Relaxed surfaces of PtO2 (Pa-3)

Miller indices refer to the conventional cell with roughly a = 4.9 Å. A slab's termination, or an adsorbate's site, needn't be the most stable one. Unless it was free, the lattice is the bulk crystal's, which may come from another functional.

A (111) slab with OH added as an adsorbate (1 H, 25 O and 12 Pt atoms), relaxed in RPBE with the first 20 atoms held:
38
Lattice="7.0855 0 0 3.5427 6.1362 0 0 0 22.0005" pbc="T T F"
O 4.599 0.647 5.85
O 1.804 1.83 5.85
O 4.225 3.659 5.85
O 0 0 6.538
O 7.085 4.091 6.589
Pt 3.543 2.045 6.85
Pt 7.194 2.041 6.839
Pt 5.256 5.022 6.839
Pt 8.806 5.209 6.839
O 2.854 0.352 7.849
O 5.354 2.295 7.849
O 2.421 3.489 7.849
O 7.766 1.646 8.773
O 4.628 4.724 8.773
O 8.862 5.903 8.773
O 7.085 4.091 9.47
Pt 0 0 9.75
Pt 3.543 0 9.75
Pt 1.771 3.068 9.75
Pt 5.314 3.068 9.75
O 3.538 2.045 10.021
O 1.767 0.178 10.742
O 5.972 1.399 10.711
O 2.828 4.486 10.766
O 8.18 2.634 11.623
O 7.801 5.785 11.631
O 5.285 3.843 11.656
Pt 1.845 0.963 12.625
Pt 5.369 1.133 12.644
Pt 7.103 4.108 12.629
Pt 3.47 4.131 12.698
O 0.024 0.032 12.93
O 3.538 2.027 12.853
O 6.43 2.483 13.617
O 8.788 4.329 13.644
O 6.133 5.56 13.635
O 4.143 3.902 14.535
H 4.772 4.65 14.655

A (111) slab (24 O and 12 Pt atoms), relaxed in RPBE with the first 20 atoms held:
36
Lattice="7.0855 0 0 3.5427 6.1362 0 0 0 22.0005" pbc="T T F"
O 4.599 0.647 5.85
O 1.804 1.83 5.85
O 4.225 3.659 5.85
O 0 0 6.538
O 7.085 4.091 6.589
Pt 3.543 2.045 6.85
Pt 7.194 2.041 6.839
Pt 5.256 5.022 6.839
Pt 8.806 5.209 6.839
O 2.854 0.352 7.849
O 5.354 2.295 7.849
O 2.421 3.489 7.849
O 7.766 1.646 8.773
O 4.628 4.724 8.773
O 8.862 5.903 8.773
O 7.085 4.091 9.47
Pt 0 0 9.75
Pt 3.543 0 9.75
Pt 1.771 3.068 9.75
Pt 5.314 3.068 9.75
O 3.541 2.045 10.028
O 1.766 0.213 10.734
O 5.99 1.406 10.724
O 2.856 4.493 10.731
O 8.204 2.645 11.651
O 5.274 3.83 11.655
O 7.77 5.785 11.655
Pt 1.822 0.928 12.661
Pt 5.373 1.114 12.664
Pt 3.434 4.094 12.662
Pt 7.085 4.09 12.652
O 3.542 2.046 12.911
O 7.085 0.001 12.959
O 6.025 5.488 13.649
O 6.405 2.475 13.653
O 8.824 4.306 13.651

A (111) slab with O2H added as an adsorbate (1 H, 26 O and 12 Pt atoms), relaxed in RPBE with the first 20 atoms held:
39
Lattice="7.0855 0 0 3.5427 6.1362 0 0 0 22.0005" pbc="T T F"
O 4.599 0.647 5.85
O 1.804 1.83 5.85
O 4.225 3.659 5.85
O 0 0 6.538
O 7.085 4.091 6.589
Pt 3.543 2.045 6.85
Pt 7.194 2.041 6.839
Pt 5.256 5.022 6.839
Pt 8.806 5.209 6.839
O 2.854 0.352 7.849
O 5.354 2.295 7.849
O 2.421 3.489 7.849
O 7.766 1.646 8.773
O 4.628 4.724 8.773
O 8.862 5.903 8.773
O 7.085 4.091 9.47
Pt 0 0 9.75
Pt 3.543 0 9.75
Pt 1.771 3.068 9.75
Pt 5.314 3.068 9.75
O 3.547 2.036 10.021
O 6.053 1.44 10.738
O 2.963 4.432 10.687
O 1.781 0.206 10.767
O 5.289 3.841 11.649
O 7.883 5.706 11.596
O 8.189 2.666 11.663
Pt 7.092 4.137 12.629
Pt 1.783 0.961 12.705
Pt 5.29 1.049 12.654
Pt 3.44 4.091 12.652
O 3.548 2.035 12.852
O 10.584 6.134 12.962
O 8.831 4.299 13.65
O 6.15 2.597 13.717
O 6.071 5.486 13.654
H 6.736 2.213 14.432
O 1.835 1.628 14.688
O 7.881 1.534 15.424
